Relaxed structures from a DFT study of these cases:
- S on Ru's site in Ru (P63/mmc)
- interstitial S in Ru (P63/mmc)

They can include metastable forms and reference structures, such as a clean host or a free molecule. Learned potentials proposed many of the starting structures, and made any amorphous part.

A periodic cell (216 Ru and 1 S atoms), relaxed in r2SCAN:
217
Lattice="12.1703 -7.0265 0 0 -14.0531 0 0 0 -17.0541" pbc="T T T"
Ru 8.11 -17.166 -15.986
Ru 10.814 -17.148 -15.986
Ru 4.083 -14.844 -15.986
Ru 6.774 -14.833 -15.984
Ru 9.459 -14.823 -15.984
Ru 2.753 -12.464 -15.964
Ru 5.419 -12.493 -15.986
Ru 8.108 -12.503 -15.984
Ru 10.812 -12.5 -15.986
Ru 6.753 -10.154 -15.985
Ru 9.444 -10.167 -15.986
Ru 1.357 -10.122 -15.986
Ru 4.061 -10.14 -15.986
Ru 0 -7.798 -15.985
Ru 2.711 -7.797 -15.984
Ru 5.397 -7.807 -15.984
Ru 8.087 -7.817 -15.986
Ru 1.359 -5.473 -15.986
Ru 4.062 -5.476 -15.984
Ru 6.751 -5.466 -15.986
Ru 9.418 -5.437 -15.964
Ru 0 -3.179 -15.964
Ru 2.726 -3.141 -15.986
Ru 5.417 -3.127 -15.985
Ru 0 -12.271 -15.886
Ru 10.627 -7.918 -15.886
Ru 1.544 -0.891 -15.886
Ru 8.116 -15.612 -13.852
Ru 6.762 -13.276 -13.852
Ru 9.463 -13.271 -13.852
Ru 5.406 -10.932 -13.853
Ru 4.054 -8.586 -13.852
Ru 0 -6.243 -13.853
Ru 2.708 -6.245 -13.852
Ru 5.409 -6.249 -13.852
Ru 6.764 -3.905 -13.853
Ru 9.46 -17.947 -13.842
Ru 5.421 -15.617 -13.848
Ru 10.814 -15.603 -13.848
Ru 1.366 -13.264 -13.82
Ru 4.068 -13.272 -13.842
Ru 0 -10.886 -13.784
Ru 2.711 -10.921 -13.842
Ru 8.105 -10.939 -13.848
Ru 10.813 -10.94 -13.842
Ru 1.356 -8.576 -13.848
Ru 6.749 -8.591 -13.848
Ru 9.427 -8.61 -13.784
Ru 8.102 -6.245 -13.842
Ru 10.804 -6.238 -13.82
Ru 1.357 -3.914 -13.842
Ru 4.065 -3.913 -13.848
Ru 0 -1.577 -13.82
Ru 2.743 -1.584 -13.784
Ru 8.112 -17.174 -11.72
Ru 10.808 -17.166 -11.71
Ru 4.07 -14.831 -11.71
Ru 6.764 -14.835 -11.719
Ru 9.465 -14.831 -11.719
Ru 0 -12.488 -11.716
Ru 2.711 -12.488 -11.717
Ru 5.411 -12.491 -11.72
Ru 8.111 -12.494 -11.719
Ru 10.817 -12.494 -11.72
Ru 6.759 -10.151 -11.72
Ru 9.462 -10.163 -11.71
Ru 1.362 -10.139 -11.71
Ru 4.058 -10.148 -11.72
Ru 0 -7.804 -11.72
Ru 2.705 -7.804 -11.719
Ru 5.406 -7.808 -11.719
Ru 8.1 -7.804 -11.71
Ru 10.815 -7.809 -11.716
Ru 1.353 -5.467 -11.72
Ru 4.059 -5.467 -11.719
Ru 6.759 -5.465 -11.72
Ru 9.459 -5.461 -11.717
Ru 0 -3.131 -11.717
Ru 2.709 -3.136 -11.71
Ru 5.412 -3.124 -11.72
Ru 1.356 -0.783 -11.716
Ru 9.463 -17.957 -9.589
Ru 5.412 -15.616 -9.59
Ru 8.114 -15.614 -9.591
Ru 10.818 -15.611 -9.59
Ru 1.352 -13.272 -9.593
Ru 4.058 -13.27 -9.589
Ru 6.762 -13.273 -9.591
Ru 9.465 -13.272 -9.591
Ru 0 -10.928 -9.59
Ru 2.707 -10.93 -9.589
Ru 5.41 -10.93 -9.592
Ru 8.111 -10.932 -9.59
Ru 10.82 -10.933 -9.589
Ru 1.352 -8.585 -9.59
Ru 4.057 -8.588 -9.591
Ru 6.759 -8.59 -9.59
Ru 9.464 -8.589 -9.59
Ru 0 -6.247 -9.592
Ru 2.705 -6.246 -9.591
Ru 5.409 -6.246 -9.591
Ru 8.112 -6.243 -9.589
Ru 10.818 -6.246 -9.593
Ru 1.351 -3.906 -9.589
Ru 4.06 -3.905 -9.59
Ru 6.76 -3.903 -9.592
Ru 0 -1.562 -9.593
Ru 2.706 -1.562 -9.59
Ru 8.111 -17.175 -7.464
Ru 10.82 -17.174 -7.465
Ru 4.058 -14.836 -7.465
Ru 6.762 -14.833 -7.463
Ru 9.465 -14.834 -7.463
Ru 0 -12.492 -7.461
Ru 2.706 -12.491 -7.464
Ru 5.412 -12.49 -7.464
Ru 8.114 -12.492 -7.463
Ru 10.818 -12.495 -7.464
Ru 1.351 -10.147 -7.465
Ru 4.06 -10.148 -7.464
Ru 6.76 -10.15 -7.462
Ru 9.463 -10.149 -7.465
Ru 0 -7.806 -7.462
Ru 2.705 -7.807 -7.463
Ru 5.409 -7.807 -7.463
Ru 8.112 -7.81 -7.465
Ru 10.818 -7.807 -7.461
Ru 1.352 -5.468 -7.464
Ru 4.057 -5.466 -7.463
Ru 6.759 -5.463 -7.464
Ru 9.464 -5.464 -7.464
Ru 0 -3.125 -7.464
Ru 2.707 -3.123 -7.465
Ru 5.41 -3.123 -7.462
Ru 1.352 -0.781 -7.461
Ru 9.462 -17.943 -5.344
Ru 5.411 -15.615 -5.334
Ru 8.111 -15.613 -5.335
Ru 10.817 -15.612 -5.334
Ru 1.356 -13.27 -5.338
Ru 4.07 -13.276 -5.344
Ru 6.764 -13.271 -5.335
Ru 9.465 -13.275 -5.335
Ru 0 -10.922 -5.337
Ru 2.709 -10.917 -5.344
Ru 5.412 -10.929 -5.334
Ru 8.112 -10.932 -5.334
Ru 10.808 -10.94 -5.344
Ru 1.353 -8.586 -5.334
Ru 4.059 -8.586 -5.335
Ru 6.759 -8.589 -5.334
Ru 9.459 -8.592 -5.337
Ru 0 -6.249 -5.334
Ru 2.705 -6.249 -5.335
Ru 5.406 -6.245 -5.335
Ru 8.1 -6.249 -5.344
Ru 10.815 -6.244 -5.338
Ru 1.362 -3.914 -5.344
Ru 4.058 -3.905 -5.334
Ru 6.759 -3.902 -5.334
Ru 0 -1.566 -5.338
Ru 2.711 -1.565 -5.337
Ru 2.743 -12.469 -3.27
Ru 9.427 -5.443 -3.27
Ru 0 -3.167 -3.27
Ru 8.105 -17.167 -3.206
Ru 10.813 -17.166 -3.213
Ru 4.068 -14.834 -3.213
Ru 6.762 -14.831 -3.203
Ru 9.463 -14.835 -3.203
Ru 0 -12.476 -3.235
Ru 5.421 -12.489 -3.206
Ru 8.116 -12.494 -3.203
Ru 10.814 -12.503 -3.206
Ru 9.46 -10.159 -3.213
Ru 1.357 -10.139 -3.213
Ru 4.065 -10.141 -3.206
Ru 6.764 -10.148 -3.202
Ru 0 -7.81 -3.202
Ru 2.708 -7.808 -3.203
Ru 5.409 -7.804 -3.203
Ru 8.102 -7.808 -3.213
Ru 10.804 -7.815 -3.235
Ru 1.356 -5.477 -3.206
Ru 4.054 -5.467 -3.203
Ru 6.749 -5.462 -3.206
Ru 2.711 -3.132 -3.213
Ru 5.406 -3.121 -3.202
Ru 1.366 -0.789 -3.235
Ru 1.544 -13.162 -1.168
Ru 10.627 -6.135 -1.168
Ru 0 -1.782 -1.168
Ru 9.444 -17.939 -1.069
Ru 5.419 -15.613 -1.069
Ru 8.108 -15.603 -1.07
Ru 10.812 -15.606 -1.069
Ru 4.083 -13.262 -1.069
Ru 6.774 -13.273 -1.07
Ru 9.459 -13.283 -1.07
Ru 10.814 -10.958 -1.069
Ru 0 -10.875 -1.09
Ru 2.726 -10.912 -1.069
Ru 5.417 -10.926 -1.069
Ru 8.11 -10.94 -1.069
Ru 1.359 -8.58 -1.069
Ru 4.062 -8.577 -1.07
Ru 6.751 -8.587 -1.069
Ru 9.418 -8.616 -1.09
Ru 0 -6.255 -1.069
Ru 2.711 -6.256 -1.07
Ru 5.397 -6.246 -1.07
Ru 8.087 -6.236 -1.069
Ru 1.357 -3.931 -1.069
Ru 4.061 -3.913 -1.069
Ru 6.753 -3.899 -1.069
Ru 2.753 -1.589 -1.09
S 0 0 0

A periodic cell (215 Ru and 1 S atoms), relaxed in r2SCAN:
216
Lattice="12.1703 -7.0265 0 0 -14.0531 0 0 0 -17.0541" pbc="T T T"
S 11.749 -19.275 -15.988
Ru 5.408 -17.174 -15.988
Ru 8.102 -17.17 -15.988
Ru 10.786 -17.128 -15.988
Ru 4.06 -14.836 -15.988
Ru 6.759 -14.834 -15.988
Ru 9.454 -14.82 -15.988
Ru 12.168 -14.833 -15.988
Ru 2.733 -12.498 -15.988
Ru 5.384 -12.489 -15.988
Ru 8.114 -12.489 -15.988
Ru 10.815 -12.49 -15.988
Ru 6.762 -10.15 -15.988
Ru 1.4 -10.116 -15.988
Ru 4.064 -10.15 -15.988
Ru 9.472 -10.128 -15.988
Ru 10.813 -7.866 -15.988
Ru 2.689 -7.823 -15.988
Ru 5.406 -7.805 -15.988
Ru 8.111 -7.805 -15.988
Ru 1.353 -5.465 -15.988
Ru 4.055 -5.467 -15.988
Ru 6.744 -5.462 -15.988
Ru 9.408 -5.461 -15.988
Ru 0.004 -3.129 -15.988
Ru 2.69 -3.102 -15.988
Ru 1.372 -0.802 -15.988
Ru 10.827 -20.303 -13.858
Ru 5.411 -15.615 -13.855
Ru 8.111 -15.611 -13.854
Ru 10.811 -15.605 -13.851
Ru 6.761 -13.269 -13.857
Ru 9.465 -13.269 -13.855
Ru 0.008 -10.936 -13.858
Ru 2.706 -10.939 -13.859
Ru 5.411 -10.929 -13.853
Ru 8.113 -10.929 -13.857
Ru 10.818 -10.929 -13.852
Ru 1.352 -8.584 -13.851
Ru 4.055 -8.589 -13.852
Ru 6.761 -8.588 -13.856
Ru 9.463 -8.59 -13.851
Ru 0 -6.245 -13.856
Ru 2.703 -6.246 -13.857
Ru 5.405 -6.247 -13.855
Ru 8.102 -6.244 -13.851
Ru 1.352 -3.906 -13.853
Ru 4.053 -3.905 -13.857
Ru 6.757 -3.903 -13.854
Ru 0.008 -1.558 -13.859
Ru 9.46 -17.953 -13.841
Ru 1.366 -13.28 -13.835
Ru 4.063 -13.277 -13.85
Ru 2.712 -1.565 -13.85
Ru 8.113 -17.176 -11.724
Ru 10.819 -17.175 -11.723
Ru 4.058 -14.834 -11.723
Ru 6.761 -14.833 -11.724
Ru 9.464 -14.83 -11.722
Ru 0.004 -12.494 -11.739
Ru 2.706 -12.492 -11.722
Ru 5.411 -12.491 -11.723
Ru 8.115 -12.492 -11.725
Ru 10.818 -12.492 -11.723
Ru 4.057 -10.152 -11.727
Ru 1.352 -10.15 -11.727
Ru 6.762 -10.148 -11.724
Ru 9.465 -10.149 -11.723
Ru 0 -7.808 -11.722
Ru 2.704 -7.807 -11.723
Ru 5.41 -7.807 -11.723
Ru 8.114 -7.807 -11.722
Ru 10.818 -7.807 -11.727
Ru 1.352 -5.466 -11.724
Ru 4.058 -5.466 -11.725
Ru 6.757 -5.465 -11.722
Ru 9.466 -5.467 -11.723
Ru 0.002 -3.122 -11.727
Ru 2.705 -3.125 -11.723
Ru 5.409 -3.123 -11.724
Ru 1.353 -0.782 -11.722
Ru 9.468 -17.958 -9.601
Ru 5.409 -15.615 -9.591
Ru 8.113 -15.615 -9.593
Ru 10.817 -15.615 -9.591
Ru 1.352 -13.272 -9.593
Ru 4.058 -13.271 -9.591
Ru 6.762 -13.273 -9.592
Ru 9.466 -13.271 -9.592
Ru 0.002 -10.932 -9.596
Ru 2.703 -10.931 -9.6
Ru 5.409 -10.93 -9.593
Ru 8.113 -10.93 -9.592
Ru 10.819 -10.929 -9.594
Ru 1.354 -8.589 -9.591
Ru 4.057 -8.59 -9.594
Ru 6.762 -8.588 -9.592
Ru 9.467 -8.589 -9.591
Ru 0 -6.246 -9.592
Ru 2.704 -6.246 -9.592
Ru 5.408 -6.247 -9.592
Ru 8.113 -6.244 -9.591
Ru 10.82 -6.247 -9.596
Ru 1.352 -3.904 -9.593
Ru 4.058 -3.904 -9.592
Ru 6.762 -3.903 -9.593
Ru 0 -1.56 -9.6
Ru 2.704 -1.563 -9.591
Ru 12.169 -19.517 -7.461
Ru 8.118 -17.178 -7.461
Ru 10.818 -17.177 -7.461
Ru 4.057 -14.834 -7.461
Ru 6.762 -14.835 -7.461
Ru 9.467 -14.834 -7.461
Ru 2.705 -12.491 -7.461
Ru 5.409 -12.492 -7.461
Ru 8.114 -12.491 -7.461
Ru 10.819 -12.491 -7.461
Ru 1.352 -10.151 -7.461
Ru 4.054 -10.151 -7.461
Ru 6.761 -10.149 -7.461
Ru 9.466 -10.149 -7.461
Ru 0 -7.807 -7.461
Ru 2.704 -7.808 -7.461
Ru 5.409 -7.809 -7.461
Ru 8.113 -7.807 -7.461
Ru 10.819 -7.806 -7.461
Ru 1.352 -5.465 -7.461
Ru 4.057 -5.465 -7.461
Ru 6.762 -5.466 -7.461
Ru 9.467 -5.464 -7.461
Ru 0.001 -3.12 -7.461
Ru 2.705 -3.123 -7.461
Ru 5.41 -3.123 -7.461
Ru 1.352 -0.781 -7.461
Ru 9.468 -17.958 -5.321
Ru 5.409 -15.615 -5.331
Ru 8.113 -15.615 -5.329
Ru 10.817 -15.615 -5.332
Ru 1.352 -13.272 -5.329
Ru 4.058 -13.271 -5.331
Ru 6.762 -13.273 -5.331
Ru 9.466 -13.271 -5.331
Ru 0.002 -10.932 -5.326
Ru 2.703 -10.931 -5.323
Ru 5.409 -10.93 -5.329
Ru 8.113 -10.93 -5.33
Ru 10.819 -10.929 -5.329
Ru 1.354 -8.589 -5.332
Ru 4.057 -8.59 -5.329
Ru 6.762 -8.588 -5.331
Ru 9.467 -8.589 -5.332
Ru 0 -6.246 -5.331
Ru 2.704 -6.246 -5.33
Ru 5.408 -6.247 -5.331
Ru 8.113 -6.244 -5.332
Ru 10.82 -6.247 -5.326
Ru 1.352 -3.904 -5.329
Ru 4.058 -3.904 -5.331
Ru 6.762 -3.903 -5.329
Ru 0 -1.56 -5.323
Ru 2.704 -1.563 -5.331
Ru 8.113 -17.176 -3.198
Ru 10.819 -17.175 -3.199
Ru 4.058 -14.834 -3.199
Ru 6.761 -14.833 -3.199
Ru 9.464 -14.83 -3.2
Ru 0.004 -12.494 -3.183
Ru 2.706 -12.492 -3.2
Ru 5.411 -12.491 -3.2
Ru 8.115 -12.492 -3.197
Ru 10.818 -12.492 -3.199
Ru 4.057 -10.152 -3.196
Ru 1.352 -10.15 -3.196
Ru 6.762 -10.148 -3.199
Ru 9.465 -10.149 -3.199
Ru 0 -7.808 -3.2
Ru 2.704 -7.807 -3.199
Ru 5.41 -7.807 -3.199
Ru 8.114 -7.807 -3.2
Ru 10.818 -7.807 -3.196
Ru 1.352 -5.466 -3.199
Ru 4.058 -5.466 -3.197
Ru 6.757 -5.465 -3.2
Ru 9.466 -5.467 -3.199
Ru 0.002 -3.122 -3.196
Ru 2.705 -3.125 -3.2
Ru 5.409 -3.123 -3.199
Ru 1.353 -0.782 -3.2
Ru 10.827 -20.303 -1.065
Ru 9.46 -17.953 -1.082
Ru 5.411 -15.615 -1.068
Ru 8.111 -15.611 -1.068
Ru 10.811 -15.605 -1.071
Ru 1.366 -13.28 -1.088
Ru 4.063 -13.277 -1.073
Ru 6.761 -13.269 -1.065
Ru 9.465 -13.269 -1.067
Ru 0.008 -10.936 -1.065
Ru 2.706 -10.939 -1.064
Ru 5.411 -10.929 -1.069
Ru 8.113 -10.929 -1.066
Ru 10.818 -10.929 -1.07
Ru 1.352 -8.584 -1.071
Ru 4.055 -8.589 -1.07
Ru 6.761 -8.588 -1.067
Ru 9.463 -8.59 -1.071
Ru 0 -6.245 -1.067
Ru 2.703 -6.246 -1.066
Ru 5.405 -6.247 -1.067
Ru 8.102 -6.244 -1.071
Ru 1.352 -3.906 -1.069
Ru 4.053 -3.905 -1.065
Ru 6.757 -3.903 -1.068
Ru 0.008 -1.558 -1.064
Ru 2.712 -1.565 -1.073

A periodic cell (215 Ru and 1 S atoms), relaxed in r2SCAN:
216
Lattice="12.1703 -7.0265 0 0 -14.0531 0 0 0 -17.0541" pbc="T T T"
Ru 8.106 -17.176 -15.988
Ru 10.77 -17.142 -15.988
Ru 4.059 -14.832 -15.988
Ru 6.764 -14.832 -15.988
Ru 9.481 -14.849 -15.988
Ru 2.762 -12.487 -15.988
Ru 5.427 -12.489 -15.988
Ru 8.115 -12.494 -15.988
Ru 10.817 -12.491 -15.988
S 0.421 -12.248 -15.988
Ru 12.166 -10.156 -15.988
Ru 1.385 -10.102 -15.988
Ru 4.068 -10.143 -15.988
Ru 6.762 -10.147 -15.988
Ru 9.48 -10.129 -15.988
Ru 0.003 -7.806 -15.988
Ru 2.716 -7.793 -15.988
Ru 5.411 -7.807 -15.988
Ru 8.11 -7.809 -15.988
Ru 10.799 -7.829 -15.988
Ru 1.355 -5.463 -15.988
Ru 4.056 -5.463 -15.988
Ru 6.786 -5.463 -15.988
Ru 9.437 -5.471 -15.988
Ru 2.699 -3.102 -15.988
Ru 5.409 -3.124 -15.988
Ru 1.357 -0.839 -15.988
Ru 9.465 -17.966 -13.859
Ru 12.162 -17.963 -13.858
Ru 5.409 -15.615 -13.856
Ru 8.115 -15.615 -13.852
Ru 10.818 -15.611 -13.851
Ru 1.343 -13.276 -13.858
Ru 4.068 -13.271 -13.851
Ru 6.765 -13.273 -13.855
Ru 9.467 -13.272 -13.857
Ru 5.414 -10.929 -13.854
Ru 8.117 -10.932 -13.857
Ru 10.818 -10.932 -13.853
Ru 1.359 -8.579 -13.851
Ru 4.06 -8.584 -13.854
Ru 6.76 -8.589 -13.855
Ru 12.162 -8.585 -13.859
Ru 0 -6.245 -13.856
Ru 2.706 -6.242 -13.855
Ru 5.409 -6.242 -13.857
Ru 1.352 -3.902 -13.852
Ru 4.058 -3.903 -13.857
Ru 6.759 -3.903 -13.853
Ru 2.708 -1.563 -13.851
Ru 2.71 -10.927 -13.841
Ru 9.459 -8.592 -13.85
Ru 8.107 -6.25 -13.85
Ru 10.804 -6.254 -13.835
Ru 12.167 -19.52 -11.74
Ru 8.114 -17.178 -11.727
Ru 10.818 -17.176 -11.727
Ru 4.057 -14.833 -11.722
Ru 6.761 -14.834 -11.723
Ru 9.467 -14.834 -11.723
Ru 2.704 -12.493 -11.723
Ru 5.413 -12.492 -11.722
Ru 8.112 -12.493 -11.725
Ru 10.819 -12.493 -11.724
Ru 9.465 -10.152 -11.722
Ru 1.351 -10.149 -11.723
Ru 4.057 -10.149 -11.724
Ru 6.762 -10.15 -11.724
Ru 12.169 -10.148 -11.727
Ru 0 -7.808 -11.722
Ru 2.706 -7.804 -11.722
Ru 5.409 -7.807 -11.724
Ru 8.113 -7.808 -11.723
Ru 10.817 -7.809 -11.722
Ru 1.352 -5.466 -11.723
Ru 4.055 -5.466 -11.725
Ru 6.759 -5.464 -11.722
Ru 9.464 -5.465 -11.722
Ru 2.705 -3.122 -11.723
Ru 5.408 -3.122 -11.724
Ru 1.352 -0.781 -11.727
Ru 9.467 -17.958 -9.6
Ru 12.168 -17.958 -9.596
Ru 5.409 -15.614 -9.592
Ru 8.114 -15.616 -9.594
Ru 10.817 -15.615 -9.591
Ru 1.35 -13.273 -9.596
Ru 4.057 -13.271 -9.591
Ru 6.762 -13.273 -9.592
Ru 9.466 -13.272 -9.592
Ru 2.702 -10.932 -9.601
Ru 5.408 -10.93 -9.593
Ru 8.112 -10.931 -9.592
Ru 10.818 -10.93 -9.593
Ru 1.353 -8.589 -9.591
Ru 4.057 -8.589 -9.593
Ru 6.761 -8.588 -9.591
Ru 9.466 -8.589 -9.591
Ru 0 -6.246 -9.592
Ru 2.704 -6.245 -9.592
Ru 5.408 -6.247 -9.592
Ru 8.113 -6.245 -9.591
Ru 10.819 -6.245 -9.593
Ru 1.351 -3.903 -9.594
Ru 4.057 -3.903 -9.592
Ru 6.761 -3.903 -9.593
Ru 0 -1.56 -9.6
Ru 2.703 -1.562 -9.591
Ru 8.116 -17.178 -7.461
Ru 10.818 -17.177 -7.461
Ru 4.057 -14.834 -7.461
Ru 6.761 -14.835 -7.461
Ru 9.466 -14.835 -7.461
Ru 0.001 -12.491 -7.461
Ru 2.703 -12.491 -7.461
Ru 5.408 -12.492 -7.461
Ru 8.114 -12.492 -7.461
Ru 10.819 -12.492 -7.461
Ru 1.352 -10.151 -7.461
Ru 4.052 -10.152 -7.461
Ru 6.76 -10.15 -7.461
Ru 9.466 -10.149 -7.461
Ru 0 -7.807 -7.461
Ru 2.704 -7.807 -7.461
Ru 5.408 -7.808 -7.461
Ru 8.113 -7.808 -7.461
Ru 10.818 -7.807 -7.461
Ru 1.351 -5.464 -7.461
Ru 4.056 -5.465 -7.461
Ru 6.761 -5.466 -7.461
Ru 9.466 -5.465 -7.461
Ru -0.001 -3.12 -7.461
Ru 2.704 -3.122 -7.461
Ru 5.409 -3.122 -7.461
Ru 1.351 -0.78 -7.461
Ru 9.467 -17.958 -5.323
Ru 12.168 -17.958 -5.326
Ru 5.409 -15.614 -5.331
Ru 8.114 -15.616 -5.329
Ru 10.817 -15.615 -5.332
Ru 1.35 -13.273 -5.326
Ru 4.057 -13.271 -5.332
Ru 6.762 -13.273 -5.331
Ru 9.466 -13.272 -5.33
Ru 2.702 -10.932 -5.321
Ru 5.408 -10.93 -5.329
Ru 8.112 -10.931 -5.331
Ru 10.818 -10.93 -5.329
Ru 1.353 -8.589 -5.332
Ru 4.057 -8.589 -5.329
Ru 6.761 -8.588 -5.331
Ru 9.466 -8.589 -5.331
Ru 0 -6.246 -5.331
Ru 2.704 -6.245 -5.331
Ru 5.408 -6.247 -5.331
Ru 8.113 -6.245 -5.331
Ru 10.819 -6.245 -5.329
Ru 1.351 -3.903 -5.329
Ru 4.057 -3.903 -5.33
Ru 6.761 -3.903 -5.329
Ru 0 -1.56 -5.323
Ru 2.703 -1.562 -5.332
Ru 12.167 -19.52 -3.183
Ru 8.114 -17.178 -3.196
Ru 10.818 -17.176 -3.196
Ru 4.057 -14.833 -3.2
Ru 6.761 -14.834 -3.199
Ru 9.467 -14.834 -3.199
Ru 2.704 -12.493 -3.199
Ru 5.413 -12.492 -3.2
Ru 8.112 -12.493 -3.197
Ru 10.819 -12.493 -3.199
Ru 9.465 -10.152 -3.2
Ru 1.351 -10.149 -3.199
Ru 4.057 -10.149 -3.198
Ru 6.762 -10.15 -3.199
Ru 12.169 -10.148 -3.196
Ru 0 -7.808 -3.2
Ru 2.706 -7.804 -3.2
Ru 5.409 -7.807 -3.199
Ru 8.113 -7.808 -3.199
Ru 10.817 -7.809 -3.2
Ru 1.352 -5.466 -3.199
Ru 4.055 -5.466 -3.197
Ru 6.759 -5.464 -3.2
Ru 9.464 -5.465 -3.2
Ru 2.705 -3.122 -3.199
Ru 5.408 -3.122 -3.199
Ru 1.352 -0.781 -3.196
Ru 9.465 -17.966 -1.064
Ru 12.162 -17.963 -1.065
Ru 5.409 -15.615 -1.067
Ru 8.115 -15.615 -1.07
Ru 10.818 -15.611 -1.071
Ru 1.343 -13.276 -1.065
Ru 4.068 -13.271 -1.071
Ru 6.765 -13.273 -1.067
Ru 9.467 -13.272 -1.066
Ru 2.71 -10.927 -1.081
Ru 5.414 -10.929 -1.068
Ru 8.117 -10.932 -1.065
Ru 10.818 -10.932 -1.069
Ru 1.359 -8.579 -1.071
Ru 4.06 -8.584 -1.068
Ru 6.76 -8.589 -1.068
Ru 9.459 -8.592 -1.073
Ru 12.162 -8.585 -1.064
Ru 8.107 -6.25 -1.073
Ru 10.804 -6.254 -1.088
Ru 0 -6.245 -1.067
Ru 2.706 -6.242 -1.067
Ru 5.409 -6.242 -1.065
Ru 1.352 -3.902 -1.07
Ru 4.058 -3.903 -1.066
Ru 6.759 -3.903 -1.069
Ru 2.708 -1.563 -1.071
